Relaxed structures: Tl3TeO3F3

In Tl3TeO3F3, one Tl atom in 9 (next to 3 F and 3 O) was replaced by Zn, Cd or In. All runs used one cell of 30 atoms, in which the atoms and the lattice relaxed.

Tl3TeO3F3 (R3), relaxed in PBEsol (VASP):
{"group": "R3", "cell": {"a": 6.131, "c": 17.518}, "sites": [["F", "9b", 0.0562, 0.5475, 0.0094], ["O", "9b", 0.1491, 0.352, 0.8857], ["Te", "3a", 0, 0, 0.2659], ["Tl", "3a", 0, 0, 0.5339], ["Tl", "3a", 0, 0, 0.7863], ["Tl", "3a", 0, 0, 0.9957]]}

Zn substituting for Tl (next to 3 F and 3 O) in Tl3TeO3F3 (R3), 1 in 9, spin-polarized, relaxed in r2SCAN (VASP):
30
Lattice="-6.1043 0 0 3.0521 -5.2865 0 0 0 17.0744" pbc="T T T"
Tl 0 0 0.903
Tl 0 -3.524 1.701
Tl -3.052 -1.762 3.241
O -1.61 -4.525 3.536
O 1.671 -4.418 3.536
O -0.062 -1.63 3.536
Te 0 0 4.419
Tl 0 -3.524 5.511
F -3.008 -3.816 5.716
F -4.853 -0.774 5.716
F -1.296 -0.697 5.716
Tl -3.052 -1.762 7.906
Tl 0 0 9.472
O -0.048 -5.184 9.611
O -1.414 -2.653 9.611
O 1.462 -2.736 9.611
Te 0 -3.524 10.414
Tl -3.052 -1.762 11.715
F 1.25 -4.286 11.765
F -1.285 -4.226 11.765
F 0.035 -2.061 11.765
Tl 0 -3.524 14.256
O -3.294 -3.398 14.644
O -1.514 -1.154 14.644
O -4.348 -0.735 14.644
Zn 0 0 14.718
Te -3.052 -1.762 15.626
F -1.895 -2.913 17.056
F -4.628 -2.189 17.056
F -2.634 -0.184 17.056

Zn substituting for Tl (next to 3 F and 3 O) in Tl3TeO3F3 (R3), 1 in 9, spin-polarized, relaxed in PBEsol (VASP):
30
Lattice="-6.0823 0 0 3.0412 -5.2674 0 0 0 17.2403" pbc="T T T"
F -1.939 -2.935 0.083
F -4.613 -2.12 0.083
F -2.571 -0.212 0.083
Tl 0 0 1.014
Tl 0 -3.512 1.712
Tl -3.041 -1.756 3.231
O -1.573 -4.536 3.531
O 1.674 -4.362 3.531
O -0.1 -1.637 3.531
Te 0 0 4.439
Tl 0 -3.512 5.471
F -2.971 -3.781 5.737
F -4.83 -0.804 5.737
F -1.323 -0.682 5.737
Tl -3.041 -1.756 7.944
O -0.071 -5.189 9.645
O 1.488 -2.734 9.645
O -1.417 -2.612 9.645
Tl 0 0 9.597
Te 0 -3.512 10.452
Tl -3.041 -1.756 11.73
F 1.252 -4.292 11.808
F -1.302 -4.205 11.808
F 0.05 -2.037 11.808
Tl 0 -3.512 14.287
O -3.376 -3.4 14.9
O -1.45 -1.223 14.9
O -4.298 -0.644 14.9
Zn 0 0 15.058
Te -3.041 -1.756 15.883

Zn substituting for Tl (next to 3 F and 3 O) in Tl3TeO3F3 (R3), 1 in 9, spin-polarized, relaxed in HSE06 (VASP):
30
Lattice="-6.1083 0 0 3.0542 -5.29 0 0 0 18.0896" pbc="T T T"
F -1.964 -2.969 0.052
F -4.643 -2.105 0.052
F -2.555 -0.216 0.052
Tl 0 0 1.133
Tl 0 -3.527 1.805
Tl -3.054 -1.763 3.514
O -1.635 -4.507 3.756
O 1.667 -4.452 3.756
O -0.032 -1.62 3.756
Te 0 0 4.637
Tl 0 -3.527 5.695
F -3.031 -3.83 5.929
F -4.855 -0.75 5.929
F -1.276 -0.711 5.929
Tl -3.054 -1.763 8.399
Tl 0 0 10
O -0.028 -5.18 10.141
O -1.418 -2.676 10.141
O 1.446 -2.724 10.141
Te 0 -3.527 10.942
Tl -3.054 -1.763 12.228
F 1.246 -4.27 12.28
F -1.266 -4.234 12.28
F 0.021 -2.076 12.28
Tl 0 -3.527 14.94
O -3.376 -3.395 15.76
O -1.48 -1.226 15.76
O -4.307 -0.668 15.76
Zn 0 0 15.891
Te -3.054 -1.763 16.718

Cd substituting for Tl (next to 3 F and 3 O) in Tl3TeO3F3 (R3), 1 in 9, spin-polarized, relaxed in r2SCAN (VASP):
30
Lattice="-6.1294 0 0 3.0647 -5.3082 0 0 0 16.944" pbc="T T T"
Tl 0 -3.539 1.877
Tl -3.065 -1.769 3.374
O -1.605 -4.516 3.613
O 1.649 -4.44 3.613
O -0.043 -1.66 3.613
Te 0 0 4.432
Tl 0 -3.539 5.603
F -3.033 -3.84 5.753
F -4.874 -0.761 5.753
F -1.287 -0.707 5.753
Tl -3.065 -1.769 7.834
O 0.006 -5.219 9.53
O -1.458 -2.704 9.53
O 1.452 -2.694 9.53
Tl 0 0 9.525
Te 0 -3.539 10.336
Tl -3.065 -1.769 11.616
F -1.557 -4.443 11.978
F 1.561 -4.435 11.978
F -0.004 -1.739 11.978
Cd 0 0 13.369
Tl 0 -3.539 14.173
O -3.06 -3.439 14.695
O -4.513 -0.939 14.695
O -1.622 -0.931 14.695
Te -3.065 -1.769 15.5
F -4.317 -2.498 16.825
F -1.808 -2.49 16.825
F -3.069 -0.321 16.825
Tl 0 0 16.798

Cd substituting for Tl (next to 3 F and 3 O) in Tl3TeO3F3 (R3), 1 in 9, spin-polarized, relaxed in PBEsol (VASP):
30
Lattice="-6.1025 0 0 3.0512 -5.2849 0 0 0 16.9239" pbc="T T T"
Tl 0 -3.523 1.888
Tl -3.051 -1.762 3.439
O -1.556 -4.53 3.606
O 1.65 -4.367 3.606
O -0.094 -1.672 3.606
Te 0 0 4.436
Tl 0 -3.523 5.579
F -2.985 -3.802 5.767
F -4.851 -0.799 5.767
F -1.317 -0.684 5.767
Tl -3.051 -1.762 7.854
O -0.041 -5.218 9.506
O 1.489 -2.711 9.506
O -1.447 -2.64 9.506
Tl 0 0 9.527
Te 0 -3.523 10.331
Tl -3.051 -1.762 11.568
F -1.554 -4.386 11.955
F 1.524 -4.438 11.955
F 0.03 -1.746 11.955
Cd 0 0 13.331
Tl 0 -3.523 14.168
O -3.094 -3.447 14.667
O -1.571 -0.956 14.667
O -4.489 -0.882 14.667
Te -3.051 -1.762 15.48
Tl 0 0 16.731
F -4.336 -2.466 16.81
F -1.799 -2.522 16.81
F -3.019 -0.297 16.81

Cd substituting for Tl (next to 3 F and 3 O) in Tl3TeO3F3 (R3), 1 in 9, spin-polarized, relaxed in HSE06 (VASP):
30
Lattice="-6.172 0 0 3.086 -5.3451 0 0 0 17.4728" pbc="T T T"
Tl 0 -3.563 1.996
Tl -3.086 -1.782 3.559
O -1.647 -4.534 3.737
O 1.664 -4.504 3.737
O -0.017 -1.652 3.737
Te 0 0 4.555
Tl 0 -3.563 5.714
F -3.074 -3.887 5.869
F -4.915 -0.74 5.869
F -1.269 -0.719 5.869
Tl -3.086 -1.782 8.224
O 0.002 -5.232 9.927
O -1.446 -2.73 9.927
O 1.444 -2.728 9.927
Tl 0 0 9.96
Te 0 -3.563 10.725
Tl -3.086 -1.782 12.037
F -1.569 -4.472 12.378
F 1.571 -4.467 12.378
F -0.003 -1.751 12.378
Cd 0 0 13.779
Tl 0 -3.563 14.607
O -3.084 -3.44 15.109
O -4.523 -0.954 15.109
O -1.651 -0.951 15.109
Te -3.086 -1.782 15.919
F -4.335 -2.505 17.233
F -1.835 -2.501 17.233
F -3.088 -0.339 17.233
Tl 0 0 17.204

In substituting for Tl (next to 3 F and 3 O) in Tl3TeO3F3 (R3), 1 in 9, relaxed in r2SCAN (VASP):
30
Lattice="-6.1418 0 0 3.0709 -5.3189 0 0 0 16.6105" pbc="T T T"
Tl 0 0 0.715
Tl 0 -3.546 1.68
Tl -3.071 -1.773 3.118
O -1.544 -4.691 3.663
O 1.764 -4.311 3.663
O -0.22 -1.636 3.663
Te 0 0 4.495
Tl 0 -3.546 5.496
F -2.916 -3.872 5.848
F -4.966 -0.857 5.848
F -1.33 -0.59 5.848
Tl -3.071 -1.773 7.682
Tl 0 0 8.801
O -0.158 -5.186 9.41
O 1.5 -2.863 9.41
O -1.342 -2.589 9.41
Te 0 -3.546 10.223
Tl -3.071 -1.773 11.386
F 1.284 -4.395 11.607
F -1.378 -4.234 11.607
F 0.093 -2.009 11.607
In 0 0 13.245
O -3.274 -3.404 13.938
O -1.557 -1.133 13.938
O -4.382 -0.782 13.938
Tl 0 -3.546 14.446
Te -3.071 -1.773 14.971
F 0.599 -5.301 16.472
F -1.819 -3.187 16.472
F 1.22 -2.15 16.472

In substituting for Tl (next to 3 F and 3 O) in Tl3TeO3F3 (R3), 1 in 9, relaxed in PBEsol (VASP):
30
Lattice="-6.1589 0 0 3.0794 -5.3337 0 0 0 16.156" pbc="T T T"
F -1.871 -3.027 0.018
F -4.765 -2.2 0.018
F -2.602 -0.107 0.018
Tl 0 0 0.637
Tl 0 -3.556 1.704
Tl -3.079 -1.778 2.749
O -1.511 -4.783 3.474
O 1.818 -4.251 3.474
O -0.307 -1.634 3.474
Te 0 0 4.329
Tl 0 -3.556 5.321
F -2.856 -3.883 5.694
F -5.014 -0.919 5.694
F -1.369 -0.532 5.694
Tl -3.079 -1.778 7.452
Tl 0 0 8.549
O -0.204 -5.211 9.092
O 1.535 -2.905 9.092
O -1.332 -2.552 9.092
Te 0 -3.556 9.91
Tl -3.079 -1.778 11.112
F 1.303 -4.447 11.319
F -1.424 -4.238 11.319
F 0.121 -1.982 11.319
In 0 0 12.856
O -3.325 -3.441 13.629
O -1.517 -1.159 13.629
O -4.396 -0.734 13.629
Tl 0 -3.556 14.022
Te -3.079 -1.778 14.652
